Relaxed crystal structures

B13As3 (P1), relaxed in r2SCAN+rVV10:
{"group": "P1", "cell": {"a": 5.37, "b": 5.255, "c": 6.092, "alpha": 85.85, "beta": 84.39, "gamma": 67.31}, "sites": [["B", "1a", 0.016, 0.325, 0], ["B", "1a", 0.3452, 0.9985, 0.0021], ["B", "1a", 0.0093, 0.6557, 0.0078], ["B", "1a", 0.6802, 0.981, 0.0061], ["B", "1a", 0.7434, 0.2348, 0.1564], ["B", "1a", 0.2539, 0.7309, 0.1593], ["B", "1a", 0.2652, 0.7593, 0.8616], ["B", "1a", 0.7851, 0.2333, 0.8575], ["B", "1a", 0.0884, 0.0893, 0.2269], ["B", "1a", 0.8957, 0.8822, 0.2279], ["B", "1a", 0.9364, 0.8912, 0.7816], ["B", "1a", 0.1336, 0.1038, 0.7735], ["As", "1a", 0.2033, 0.2605, 0.4654], ["B", "1a", 0.4679, 0.4496, 0.3164], ["As", "1a", 0.5454, 0.5178, 0.6421], ["As", "1a", 0.8567, 0.7196, 0.5268]]}

Be2AsN3 (Cmc21), relaxed in r2SCAN+rVV10:
{"group": "Cmc2_1", "cell": {"a": 8.677, "b": 5, "c": 4.726}, "sites": [["Be", "8b", 0.1738, 0.8376, 0], ["As", "4a", 0, 0.3152, 0.9877], ["N", "8b", 0.1702, 0.8384, 0.3699], ["N", "4a", 0, 0.3316, 0.377]]}

BAsO4 (Cc), relaxed in r2SCAN+rVV10:
{"group": "Cc", "cell": {"a": 4.487, "b": 8.02, "c": 7.678, "beta": 89.87}, "sites": [["As", "4a", 0, 0.3363, 0], ["B", "4a", -0.0004, 0.3369, 0.3725], ["O", "4a", 0.1463, 0.3506, 0.2015], ["O", "4a", 0.8363, 0.5121, 0.9253], ["O", "4a", 0.2871, 0.3002, 0.8643], ["O", "4a", 0.7354, 0.1876, 0.0021]]}
